Relaxed surfaces of InGeSnAs (R3m)

Miller indices refer to the conventional cell with roughly a = 4.3 Å, c = 21.1 Å. A slab's termination, or an adsorbate's site, needn't be the most stable one. Unless it was free, the lattice is the bulk crystal's, which may come from another functional.

A (01-12) slab (4 As, 4 Ge, 4 In and 4 Sn atoms), relaxed in r2SCAN+rVV10 with the first 8 atoms held:
16
Lattice="4.3069 0 0 0 7.4797 0 0 0 25.777" pbc="T T F"
Sn 0 2.496 10.688
In 2.153 6.255 10.694
Ge 2.153 1.263 11.572
As 0 4.978 11.563
Sn 2.153 1.256 14.205
In 0 5.015 14.212
Ge 0 0.023 15.089
As 2.153 3.738 15.08
Sn 2.153 3.641 6.752
In 0 0.091 7.769
Ge 0 2.686 8.044
As 2.153 6.067 8.01
In 2.153 3.633 17.744
Sn 0 0.314 17.794
Ge 2.153 6.311 18.054
As 0 2.656 18.928

A (11-20) slab (7 As, 7 Ge, 7 In and 7 Sn atoms), relaxed in r2SCAN+rVV10:
28
Lattice="7.4797 0 0 -2.4799 7.0354 0 0 0 27.2606" pbc="T T F"
Ge 2.719 0.759 6.768
As 4.982 4.298 6.947
Sn 2.715 3.258 7.644
In -2.132 6.841 7.604
Sn 3.658 0.121 9.231
In 6.144 3.57 9.238
As 6.165 0.927 9.33
Ge 1.143 4.501 9.327
As 4.906 4.437 11.449
In 7.434 0.058 11.495
Ge 2.453 0.933 11.451
Sn 2.415 3.576 11.486
Sn 3.673 0.078 13.63
As 6.158 0.942 13.63
In 6.159 3.593 13.63
Ge 1.169 4.477 13.63
In 7.434 0.058 15.766
Ge 2.453 0.933 15.81
Sn 2.415 3.576 15.775
As 4.906 4.437 15.811
As 6.165 0.927 17.931
Ge 1.143 4.501 17.934
Sn 3.658 0.121 18.03
In 6.144 3.57 18.023
Sn 2.715 3.258 19.617
In -2.132 6.841 19.657
As 4.982 4.298 20.314
Ge 2.719 0.759 20.493

A (01-18) slab (7 As, 7 Ge, 7 In and 7 Sn atoms), relaxed in r2SCAN+rVV10 with the first 12 atoms held:
28
Lattice="4.3069 0 0 0 12.1939 0 0 0 27.3143" pbc="T T F"
As 0 1.557 11.486
In 2.153 3.101 11.513
Ge 0 7.669 11.508
Sn 2.153 9.186 11.497
As 2.153 10.708 13.643
In 0 0.058 13.671
Ge 2.153 4.627 13.665
Sn 0 6.143 13.654
Ge 0 1.585 15.823
Sn 2.153 3.101 15.812
As 0 7.666 15.801
In 2.153 9.21 15.829
Ge 0 1.347 6.88
As 0 7.409 6.892
In 2.153 8.732 7.604
Sn 2.153 2.653 7.706
Sn 0 0.061 9.287
As 2.153 4.656 9.348
In 0 6.227 9.266
Ge 2.153 10.721 9.335
As 2.153 4.695 17.928
Sn 0 0.062 18.005
Ge 2.153 10.733 18.005
In 0 6.274 18.087
In 2.153 2.693 19.598
Sn 2.153 8.747 19.715
As 0 1.391 20.324
Ge 0 7.422 20.534

A (11-26) slab (7 As, 7 Ge, 7 In and 7 Sn atoms), relaxed in r2SCAN+rVV10 with the first 12 atoms held:
28
Lattice="7.4597 0 0 2.4866 8.2651 0 0 0 25.845" pbc="T T F"
As 4.973 0.764 10.846
Ge 6.216 4.92 10.86
In 2.487 1.546 11.323
Sn 3.73 5.661 11.313
Ge 2.487 3.798 12.698
As 3.73 7.907 12.684
In 6.216 0.424 13.161
Sn 7.46 4.539 13.151
Ge 6.216 2.676 14.536
As 7.46 6.785 14.522
Sn 3.73 3.417 14.989
In 4.973 7.567 14.999
Ge 6.671 8.075 6.926
As 4.82 2.241 7.034
In 2.872 3.581 8.078
Sn 4.278 7.868 8.059
As 1.087 1.907 9.049
Ge 2.489 6.076 8.951
In 6.005 2.689 9.388
Sn 7.351 6.875 9.358
Ge 2.451 1.547 16.393
As 3.842 5.628 16.404
In 8.826 6.37 16.846
Sn 7.436 2.514 16.895
Ge 5.791 0.571 17.705
In 5.724 6.256 18.224
As 7.728 4.576 18.494
Sn 3.442 0.858 18.861

A (01-15) slab (6 As, 6 Ge, 6 In and 6 Sn atoms), relaxed in r2SCAN+rVV10 with the first 10 atoms held:
24
Lattice="4.3069 0 0 2.1534 9.4025 0 0 0 30.0717" pbc="T T F"
As 2.153 7.444 11.708
Sn 4.307 3.004 12.767
Ge 2.153 1.53 13.125
In 2.153 6.487 14.179
As 4.307 4.978 14.507
Sn 2.153 0.538 15.565
Ge 2.153 8.466 15.924
In 4.307 4.021 16.978
As 2.153 2.512 17.305
Sn 2.153 7.474 18.363
Ge 2.153 5.997 7.156
Sn 4.307 7.526 7.313
As 2.153 0.36 8.809
In 4.307 1.85 9.063
Sn 2.153 5.588 9.816
Ge 4.307 4.124 10.355
In 4.307 8.953 11.403
Ge 4.307 5.974 18.765
In 2.153 1.697 19.875
As 4.307 0.117 20.024
Sn 4.307 4.976 21.272
Ge 2.153 3.504 21.801
In 2.153 7.935 22.102
As 4.307 6.894 23.138

A (02-21) slab (14 As, 14 Ge, 14 In and 14 Sn atoms), relaxed in r2SCAN+rVV10 with the first 24 atoms held:
56
Lattice="8.6137 0 0 -2.1534 14.1633 0 0 0 26.6445" pbc="T T F"
In 0 13.852 10.885
In 4.307 13.852 10.885
Ge 2.153 2.317 11.117
Ge 6.46 2.317 11.117
Sn 2.153 10.209 11.813
Sn 6.46 10.209 11.813
As 2.153 12.83 12.044
As 6.46 12.83 12.044
In 0 6.606 12.743
In 4.307 6.606 12.743
Ge 0 9.234 12.975
Ge 4.307 9.234 12.975
Sn 2.153 2.963 13.67
Sn 6.46 2.963 13.67
As 2.153 5.585 13.901
As 6.46 5.585 13.901
In 2.153 13.524 14.601
In 6.46 13.524 14.601
Ge 0 1.989 14.833
Ge 4.307 1.989 14.833
Sn 0 9.881 15.528
Sn 4.307 9.881 15.528
As 0 12.503 15.759
As 4.307 12.503 15.759
Ge 5.143 2.885 7.182
Ge 7.772 2.895 7.179
Sn -0.005 10.622 7.473
In -0.029 0.448 7.668
In 4.34 0.44 7.684
As 4.313 13.034 8.278
As -0.002 13.215 8.283
Sn 4.305 10.499 8.646
Ge 1.903 9.661 9.178
Ge 6.704 9.657 9.179
In 2.136 7.075 9.491
In 6.473 7.07 9.492
Sn -0.04 3.071 9.764
Sn 4.349 3.09 9.764
As 0 5.741 10.167
As 4.303 5.787 10.155
In 6.469 6.009 16.564
In 2.14 6.054 16.574
Ge 2.173 8.772 16.622
Ge 6.441 8.75 16.62
Sn 0.177 2.728 17.426
Sn 4.125 2.742 17.423
Ge 6.454 1.577 17.911
As 0 5.307 17.896
As 4.302 5.325 17.883
In 0.001 13.396 18.332
In 4.303 13.086 18.354
Sn -1.447 10.217 18.683
Sn 1.443 10.209 18.697
Ge 2.154 1.84 19.021
As 2.133 12.402 19.727
As 6.479 12.408 19.719

A (11-23) slab (14 As, 14 Ge, 14 In and 14 Sn atoms), relaxed in r2SCAN+rVV10 with the first 24 atoms held:
56
Lattice="7.4597 0 0 -2.4866 14.7513 0 0 0 29.0246" pbc="T T F"
In 0 2.5 11.557
In -1.243 9.875 11.557
Ge 6.216 7.352 12.327
Ge 4.973 14.728 12.327
Sn 1.243 6.521 12.58
Sn 0 13.897 12.58
As 1.243 4.004 13.349
As 0 11.38 13.349
In 3.73 3.128 13.616
In 2.487 10.504 13.616
Ge 3.73 0.605 14.387
Ge 2.487 7.981 14.387
Sn 4.973 7.15 14.64
Sn 3.73 14.526 14.64
As 4.973 4.633 15.408
As 3.73 12.009 15.408
In 0 3.757 15.676
In -1.243 11.133 15.676
Ge 0 1.234 16.446
Ge -1.243 8.609 16.446
Sn 2.487 0.403 16.7
Sn 1.243 7.779 16.7
As 1.243 5.262 17.468
As 0 12.638 17.468
As 5.21 2.894 7.3
Ge 5.762 5.288 7.747
Ge 4.68 13.283 7.869
In 7.109 1.232 8.018
Sn 0.69 5.221 8.902
Sn -0.424 12.728 8.948
As -0.288 10.118 9.036
As 1.396 2.751 9.284
In 3.943 2.007 9.443
In 2.026 9.31 9.913
Ge 2.495 6.706 10.2
Ge 1.312 14.208 10.239
Sn 5.087 5.852 10.395
Sn 3.794 13.278 10.444
As 3.727 10.77 11.279
As 5.002 3.425 11.383
In 2.494 11.721 17.682
In 3.774 4.498 17.81
Ge 3.77 1.918 18.477
Ge 2.506 9.232 18.539
Sn 6.259 1.055 18.819
Sn 4.998 8.228 18.771
In -0.334 4.568 19.493
As 3.595 13.275 19.518
As 4.843 5.842 19.83
In -1.418 12.417 19.783
Ge -0.799 9.854 20.068
Sn 2.088 1.274 20.389
Ge -0.246 2.355 21.004
Sn 1.551 9.319 21.117
In 1.716 12.253 21.116
As -0.299 13.839 21.766
